Relaxed structures: R-3c Zr3O(0001) on Fd-3m MgCu2(111)

3 cells of Zr3O(0001) on 4 of MgCu2(111), with [01-10] along [10-1]; the film is strained by +0.4% and +0.4% in the plane and −0.1% along its normal. The learned potential PET-MAD placed the film on the substrate, for up to three pairs of terminations. DFT then relaxed up to 6 Å on each side of the interface, with the rest of the substrate held and the rest of the film rigid, and the same atoms of each slab alone.

The interface (48 Cu, 24 Mg, 15 O and 45 Zr atoms), relaxed in r2SCAN+rVV10:
132
Lattice="9.8142 0 0 -4.9071 8.4994 0 0 0 38.4" pbc="T T F"
Mg 4.904 0 7.315
Mg 9.811 0 7.315
Mg 2.45 4.249 7.315
Mg 7.358 4.249 7.315
Cu -0.001 2.834 7.731
Cu 4.906 2.834 7.731
Cu -2.455 7.084 7.731
Cu 2.452 7.084 7.731
Mg 2.452 1.415 8.245
Mg 7.359 1.415 8.245
Mg -0.002 5.665 8.245
Mg 4.905 5.665 8.245
Cu -0.002 1.418 9.723
Cu 4.905 1.418 9.723
Cu -1.229 3.538 9.722
Cu 1.224 3.542 9.724
Cu 3.679 3.538 9.722
Cu 6.131 3.542 9.724
Cu -2.455 5.667 9.723
Cu 2.452 5.667 9.723
Cu -3.682 7.788 9.722
Cu -1.229 7.792 9.724
Cu 1.225 7.788 9.722
Cu 3.678 7.792 9.724
Mg 2.453 1.416 11.241
Mg 7.36 1.416 11.241
Mg -0.001 5.665 11.241
Mg 4.907 5.665 11.241
Cu 4.906 -0.001 11.713
Cu 9.813 -0.001 11.713
Cu 2.453 4.249 11.713
Cu 7.36 4.249 11.713
Mg 0 2.833 12.196
Mg 4.907 2.833 12.196
Mg -2.454 7.083 12.196
Mg 2.454 7.083 12.196
Cu 1.231 0.707 13.681
Cu 3.693 0.703 13.684
Cu 6.118 0.698 13.709
Cu 8.571 0.715 13.69
Cu 2.461 2.84 13.672
Cu 7.352 2.843 13.705
Cu 3.67 4.943 13.698
Cu 6.138 4.945 13.7
Cu -1.233 4.952 13.734
Cu 1.219 4.955 13.726
Cu -0.001 7.08 13.735
Cu 4.906 7.068 13.688
Mg -0.007 2.891 15.162
Mg -2.417 7.044 15.161
Mg 2.402 7.044 15.182
Mg 4.903 2.839 15.269
Cu 2.524 1.464 15.62
Cu 7.284 1.458 15.67
Cu 4.902 5.593 15.664
Cu -0.021 5.661 15.764
Mg 4.888 8.495 16.069
Mg 4.893 0 16.493
Mg 2.445 4.243 16.498
Mg 7.343 4.25 16.531
Cu -1.144 2.02 17.543
Cu 1.149 2.019 17.48
Cu -3.743 6.515 17.543
Cu 3.719 6.487 17.541
Cu -2.589 8.495 17.478
Cu 2.565 8.488 17.557
Cu 3.608 2.099 17.783
Cu 6.153 2.101 17.825
Cu 0 4.186 17.785
Cu 4.884 4.299 17.823
Cu -1.296 6.416 17.78
Cu 1.249 6.39 17.796
Zr 4.736 8.405 19.684
Zr 1.503 2.781 19.908
Zr 7.994 2.813 19.91
Zr 3.092 5.574 19.88
Zr 6.409 5.576 19.92
Zr -1.788 8.454 19.909
Zr 1.45 8.458 19.893
Zr -0.152 5.606 20.033
Zr 4.768 2.779 20.071
O 3.119 7.497 21.098
O 3.089 1.814 21.226
O -1.785 4.664 21.228
Zr 8.069 0.853 22.4
Zr 4.689 6.522 22.404
Zr 4.677 0.829 22.467
Zr 1.447 0.915 22.453
Zr -0.212 3.677 22.487
Zr 3.122 3.693 22.482
Zr 6.402 3.783 22.494
Zr -1.762 6.524 22.495
Zr 1.497 6.619 22.457
O -0.173 1.818 23.744
O 4.738 4.673 23.745
O -0.15 7.491 23.756
Zr 4.788 2.793 25.044
Zr -0.12 5.627 25.044
Zr 4.788 8.46 25.044
Zr 8.016 2.722 25.05
Zr 1.431 2.793 25.053
Zr 3.109 5.555 25.05
Zr 6.338 5.626 25.053
Zr -1.798 8.388 25.05
Zr 1.431 8.459 25.053
O 6.383 1.828 26.343
O 1.476 4.662 26.343
O -3.432 7.495 26.343
Zr 7.969 0.848 27.621
Zr 1.524 0.857 27.625
Zr 4.744 0.938 27.622
Zr 3.062 3.681 27.621
Zr 6.431 3.69 27.625
Zr -0.163 3.771 27.622
Zr -1.845 6.514 27.621
Zr 1.524 6.523 27.625
Zr 4.744 6.604 27.622
O 3.109 1.83 28.866
O -1.798 4.663 28.866
O 3.109 7.496 28.866
Zr 9.629 0.009 30.135
Zr 1.428 2.708 30.141
Zr 4.722 2.842 30.135
Zr 8.095 2.757 30.129
Zr 6.335 5.542 30.141
Zr 3.188 5.59 30.129
Zr -0.185 5.675 30.135
Zr -1.719 8.423 30.129
Zr 1.428 8.375 30.141
O -0.159 1.825 31.138
O 4.748 4.658 31.138
O -0.159 7.491 31.138

The strained slab of R-3c Zr3O(0001) alone (15 O and 45 Zr atoms), relaxed in r2SCAN+rVV10:
60
Lattice="9.8142 0 0 -4.9071 8.4994 0 0 0 25.6" pbc="T T F"
Zr 1.462 2.777 7.22
Zr 4.695 2.757 7.197
Zr 7.963 2.791 7.206
Zr -0.212 5.59 7.197
Zr 3.055 5.624 7.206
Zr 6.369 5.61 7.22
Zr 1.462 8.443 7.22
Zr 4.695 8.424 7.197
Zr -1.852 8.457 7.206
O 3.077 1.827 8.467
O -1.83 4.66 8.467
O 3.077 7.494 8.467
Zr 1.432 0.927 9.698
Zr 4.672 0.852 9.694
Zr 8.051 0.865 9.697
Zr -0.235 3.685 9.694
Zr 3.143 3.698 9.698
Zr 6.339 3.761 9.698
Zr -1.764 6.531 9.697
Zr 4.672 6.518 9.694
Zr 1.432 6.594 9.698
O -0.185 1.832 11.001
O 4.723 4.665 11.001
O -0.185 7.498 11.001
Zr 7.992 2.721 12.31
Zr 1.407 2.792 12.312
Zr 4.764 2.792 12.303
Zr -0.144 5.625 12.303
Zr 3.085 5.554 12.31
Zr 6.314 5.625 12.312
Zr -1.822 8.387 12.31
Zr 1.407 8.458 12.312
Zr 4.764 8.459 12.303
O 6.359 1.827 13.603
O 1.451 4.66 13.603
O -3.456 7.493 13.603
Zr 7.945 0.847 14.88
Zr 1.5 0.856 14.884
Zr 4.72 0.937 14.881
Zr 3.038 3.68 14.88
Zr 6.407 3.689 14.884
Zr -0.187 3.77 14.881
Zr -1.87 6.513 14.88
Zr 1.5 6.522 14.884
Zr 4.72 6.603 14.881
O 3.085 1.829 16.126
O -1.822 4.662 16.126
O 3.085 7.495 16.126
Zr 9.605 0.007 17.395
Zr 1.404 2.707 17.4
Zr 4.698 2.84 17.395
Zr 8.071 2.756 17.389
Zr 6.311 5.54 17.4
Zr 3.164 5.589 17.389
Zr -0.209 5.674 17.395
Zr -1.743 8.422 17.389
Zr 1.404 8.373 17.4
O -0.183 1.824 18.398
O 4.724 4.657 18.398
O -0.183 7.49 18.398

The interface (48 Cu, 24 Mg, 15 O and 45 Zr atoms), relaxed in r2SCAN+rVV10:
132
Lattice="9.8142 0 0 -4.9071 8.4994 0 0 0 38.4" pbc="T T F"
Cu 2.451 0.022 7.383
Cu 7.358 0.022 7.383
Cu 1.243 2.114 7.383
Cu 3.661 2.115 7.384
Cu 6.15 2.114 7.383
Cu 8.568 2.115 7.384
Cu -0.002 4.271 7.383
Cu 4.905 4.271 7.383
Cu -1.211 6.364 7.383
Cu 1.207 6.364 7.384
Cu 3.696 6.364 7.383
Cu 6.114 6.364 7.384
Mg 2.452 4.248 8.673
Mg 7.36 4.248 8.673
Mg -0.001 8.498 8.673
Mg 4.906 8.498 8.673
Cu -0.001 2.834 9.296
Cu 4.906 2.834 9.296
Cu -2.454 7.084 9.296
Cu 2.453 7.084 9.296
Mg 2.454 1.415 9.798
Mg 7.361 1.415 9.798
Mg 0 5.664 9.798
Mg 4.907 5.664 9.798
Cu 0.001 1.415 11.266
Cu 4.908 1.415 11.266
Cu -1.228 3.543 11.266
Cu 1.23 3.544 11.265
Cu 3.679 3.543 11.266
Cu 6.138 3.544 11.265
Cu -2.453 5.664 11.266
Cu 2.454 5.664 11.266
Cu -3.682 7.793 11.266
Cu -1.223 7.794 11.265
Cu 1.225 7.793 11.266
Cu 3.684 7.794 11.265
Mg 4.917 5.652 12.745
Mg 2.453 1.404 12.768
Mg 7.372 1.407 12.766
Mg 0.006 5.645 12.763
Cu 7.364 4.233 13.248
Cu 2.466 4.23 13.26
Cu -4.893 8.487 13.271
Cu 0.01 8.481 13.277
Mg 0.006 2.81 13.813
Mg 4.913 2.808 13.753
Mg -2.443 7.068 13.762
Mg 2.461 7.066 13.762
Cu 7.385 2.789 15.242
Cu -1.202 4.922 15.232
Cu 1.228 4.924 15.246
Cu 3.717 4.938 15.229
Cu 6.124 4.943 15.223
Cu 4.914 7.016 15.223
Cu 1.245 0.692 15.29
Cu 3.666 0.685 15.272
Cu 6.174 0.69 15.265
Cu 8.589 0.687 15.271
Cu 2.449 2.781 15.263
Cu 0.012 7.015 15.264
Mg 4.909 2.697 16.703
Mg -2.357 7.1 16.738
Mg 2.387 7.083 16.757
Mg 0.027 2.755 16.944
Mg 2.606 4.301 17.44
Mg 7.243 4.286 17.433
Cu -0.008 5.41 17.397
Mg 4.906 8.246 17.45
Cu 2.328 1.468 17.51
Cu 7.5 1.512 17.454
Cu 4.938 5.583 17.465
Mg 0.039 8.445 17.49
Zr 5.044 3.595 19.781
Zr -3.214 6.419 19.799
Zr 3.394 6.365 19.811
Zr 3.344 0.734 19.896
Zr 6.682 0.74 19.876
Zr -1.469 3.543 19.939
Zr 0.137 6.39 19.856
Zr 0.101 0.852 20.008
Zr 1.692 3.489 19.973
O 6.633 2.633 21.111
O 1.759 5.447 21.122
O -3.173 8.264 21.135
Zr 1.794 1.613 22.449
Zr 5.004 1.742 22.378
Zr 8.213 1.664 22.431
Zr 3.34 4.479 22.396
Zr 6.682 4.481 22.398
Zr 0.119 4.566 22.421
Zr -1.574 7.295 22.381
Zr 1.796 7.31 22.385
Zr 5.009 7.388 22.405
O 3.384 2.619 23.692
O -1.528 5.449 23.687
O 3.376 8.284 23.69
Zr 0.067 0.745 24.993
Zr 3.423 0.746 24.984
Zr 6.652 0.674 24.99
Zr 1.745 3.507 24.99
Zr -1.484 3.579 24.984
Zr 4.974 3.578 24.993
Zr -3.162 6.341 24.99
Zr 0.067 6.411 24.993
Zr 3.423 6.412 24.984
O 0.111 2.614 26.283
O 5.018 5.447 26.283
O 0.111 8.28 26.283
Zr 1.697 1.634 27.561
Zr 5.066 1.643 27.565
Zr 8.287 1.723 27.561
Zr 0.159 4.476 27.565
Zr 6.604 4.467 27.561
Zr 3.38 4.557 27.561
Zr 1.697 7.3 27.561
Zr 5.066 7.309 27.565
Zr -1.528 7.39 27.561
O 6.652 2.615 28.806
O 1.744 5.448 28.806
O -3.163 8.282 28.806
Zr 0.064 0.661 30.081
Zr 6.731 0.71 30.069
Zr 3.358 0.794 30.075
Zr 1.823 3.543 30.069
Zr 4.971 3.494 30.081
Zr -1.549 3.627 30.075
Zr 0.063 6.327 30.081
Zr -3.084 6.376 30.069
Zr 3.358 6.46 30.075
O 3.383 2.611 31.078
O -1.524 5.444 31.078
O 3.383 8.277 31.078

The interface (48 Cu, 24 Mg, 15 O and 45 Zr atoms), relaxed in r2SCAN+rVV10:
132
Lattice="9.8142 0 0 -4.9071 8.4994 0 0 0 38.4" pbc="T T F"
Mg 4.904 0 7.676
Mg 9.811 0 7.676
Mg 2.45 4.249 7.676
Mg 7.358 4.249 7.676
Cu -0.001 2.834 8.093
Cu 4.906 2.834 8.093
Cu -2.455 7.084 8.093
Cu 2.452 7.084 8.093
Mg 2.452 1.415 8.607
Mg 7.359 1.415 8.607
Mg -0.002 5.665 8.607
Mg 4.905 5.665 8.607
Cu -0.002 1.418 10.085
Cu 4.905 1.418 10.085
Cu -1.229 3.538 10.084
Cu 1.224 3.542 10.086
Cu 3.679 3.538 10.084
Cu 6.131 3.542 10.086
Cu -2.455 5.667 10.085
Cu 2.452 5.667 10.085
Cu -3.682 7.788 10.084
Cu -1.229 7.792 10.086
Cu 1.225 7.788 10.084
Cu 3.678 7.792 10.086
Mg 2.453 1.416 11.603
Mg 7.36 1.416 11.603
Mg -0.001 5.665 11.603
Mg 4.907 5.665 11.603
Cu 4.906 -0.001 12.075
Cu 9.813 -0.001 12.075
Cu 2.453 4.249 12.075
Cu 7.36 4.249 12.075
Mg 0 2.833 12.558
Mg 4.907 2.833 12.558
Mg -2.454 7.083 12.558
Mg 2.454 7.083 12.558
Cu 8.589 0.714 14.043
Cu 3.703 4.952 14.047
Cu 1.234 0.717 14.087
Cu 3.681 0.694 14.093
Cu 6.124 0.716 14.063
Cu 2.479 2.831 14.086
Cu 7.36 2.844 14.057
Cu -1.216 4.935 14.068
Cu 1.234 4.944 14.061
Cu 6.157 4.96 14.074
Cu 0.001 7.072 14.052
Cu 4.934 7.09 14.07
Mg 2.464 7.066 15.474
Mg -0.011 2.849 15.589
Mg 4.949 2.852 15.598
Mg -2.447 7.035 15.596
Cu 7.337 1.442 16.019
Cu 0.012 5.614 16.044
Cu 4.945 5.678 16.048
Cu 2.464 1.43 16.109
Mg 0.021 0.007 16.588
Mg 4.884 0 16.602
Mg 2.47 4.228 16.628
Mg -2.438 4.241 16.934
Cu -1.189 2.098 17.898
Cu 4.928 4.25 17.941
Cu 1.342 6.303 17.919
Cu -1.227 6.394 17.898
Cu 3.675 6.505 17.904
Cu 2.34 8.422 17.853
Cu 2.346 0 18.109
Cu 3.75 1.996 18.139
Cu 1.288 2.192 18.119
Cu 6.14 2.019 18.163
Cu 0.094 4.266 18.209
Cu 6.041 6.452 18.214
O 8.968 1.242 19.649
O 3.981 4.144 19.66
O -0.796 7.019 19.692
Zr 0.809 0.366 20.462
Zr 4.041 0.378 20.5
Zr 7.37 0.35 20.54
Zr -0.88 3.126 20.524
Zr 2.406 3.17 20.503
Zr 5.644 3.247 20.536
Zr -2.411 6.026 20.517
Zr 4.041 5.995 20.537
Zr 0.781 6.056 20.556
O 2.411 1.3 21.779
O 7.324 4.131 21.79
O 2.424 6.966 21.811
Zr 4.038 2.207 23.072
Zr 0.817 2.253 23.07
Zr 7.275 2.274 23.07
Zr -0.854 5.02 23.066
Zr 2.379 5.098 23.082
Zr 5.742 5.106 23.068
Zr -2.53 7.944 23.067
Zr 0.823 7.936 23.082
Zr 4.058 7.871 23.077
O 5.683 1.304 24.366
O 0.78 4.129 24.366
O 5.693 6.966 24.365
Zr 0.737 0.332 25.663
Zr 4.091 0.331 25.656
Zr 7.32 0.404 25.665
Zr -0.816 3.164 25.656
Zr 2.412 3.237 25.665
Zr 5.644 3.165 25.663
Zr 0.737 5.998 25.663
Zr 4.091 5.997 25.656
Zr -2.495 6.07 25.665
O 8.956 1.304 26.96
O 4.049 4.138 26.96
O -0.858 6.971 26.96
Zr 0.783 2.19 28.24
Zr 3.994 2.269 28.234
Zr 7.366 2.278 28.24
Zr 5.69 5.023 28.24
Zr -0.913 5.102 28.234
Zr 2.459 5.112 28.24
Zr -2.448 7.945 28.24
Zr 0.783 7.856 28.24
Zr 3.994 7.935 28.234
O 2.415 1.303 29.474
O 7.322 4.136 29.474
O 2.415 6.969 29.474
Zr 7.323 0.327 30.77
Zr 0.791 0.367 30.762
Zr 4.035 0.367 30.762
Zr -0.872 3.201 30.762
Zr 2.416 3.16 30.77
Zr 5.698 3.2 30.762
Zr -2.491 5.993 30.77
Zr 0.791 6.033 30.762
Zr 4.035 6.034 30.762

The strained slab of R-3c Zr3O(0001) alone (15 O and 45 Zr atoms), relaxed in r2SCAN+rVV10:
60
Lattice="9.8142 0 0 -4.9071 8.4994 0 0 0 25.6" pbc="T T F"
O 8.967 1.304 7.166
O 4.06 4.137 7.166
O -0.847 6.97 7.166
Zr 4.029 0.291 8.159
Zr 0.754 0.444 8.161
Zr 7.418 0.35 8.172
Zr -0.879 3.124 8.158
Zr 2.511 3.183 8.172
Zr 5.661 3.277 8.16
Zr -2.396 6.017 8.172
Zr 4.028 5.957 8.159
Zr 0.754 6.111 8.161
O 2.434 1.304 9.45
O 7.342 4.138 9.45
O 2.434 6.971 9.45
Zr 4.076 2.205 10.685
Zr 0.83 2.265 10.691
Zr 7.301 2.268 10.684
Zr -0.831 5.038 10.685
Zr 2.394 5.102 10.684
Zr 5.737 5.099 10.691
Zr -2.513 7.935 10.684
Zr 0.83 7.932 10.691
Zr 4.077 7.872 10.685
O 5.707 1.299 11.987
O 0.8 4.132 11.987
O 5.707 6.965 11.987
Zr 0.754 0.331 13.291
Zr 4.109 0.33 13.284
Zr 7.337 0.403 13.293
Zr -0.798 3.163 13.284
Zr 2.43 3.237 13.293
Zr 5.662 3.165 13.291
Zr 0.754 5.998 13.291
Zr 4.109 5.997 13.284
Zr -2.477 6.07 13.293
O 8.974 1.304 14.588
O 4.067 4.137 14.588
O -0.841 6.97 14.588
Zr 0.801 2.189 15.869
Zr 4.011 2.268 15.863
Zr 7.384 2.278 15.868
Zr 5.708 5.023 15.869
Zr -0.896 5.101 15.863
Zr 2.477 5.111 15.868
Zr -2.43 7.944 15.868
Zr 0.801 7.856 15.869
Zr 4.011 7.934 15.863
O 2.433 1.302 17.103
O 7.34 4.136 17.103
O 2.433 6.969 17.103
Zr 7.341 0.327 18.398
Zr 0.808 0.367 18.39
Zr 4.053 0.367 18.391
Zr -0.854 3.2 18.391
Zr 2.434 3.16 18.398
Zr 5.715 3.2 18.39
Zr -2.473 5.993 18.398
Zr 0.808 6.033 18.39
Zr 4.053 6.033 18.391
